Relaxed crystal structures

Cs2HfS3 (Cmcm), relaxed in r2SCAN+rVV10:
{"group": "Cmcm", "cell": {"a": 12.655, "b": 9.142, "c": 6.794}, "sites": [["Cs", "8g", 0.1553, 0.1596, 0.25], ["Hf", "4c", 0, 0.5805, 0.25], ["S", "4c", 0, 0.8368, 0.25], ["S", "8e", 0.3664, 0, 0]]}

BaHfS3 (Pnma), relaxed in r2SCAN+rVV10:
{"group": "Pnma", "cell": {"a": 7.028, "b": 9.924, "c": 6.987}, "sites": [["Ba", "4c", 0.0408, 0.25, 0.492], ["Hf", "4a", 0, 0, 0], ["S", "4c", 0.4967, 0.25, 0.5598], ["S", "8d", 0.2139, 0.5312, 0.7142]]}
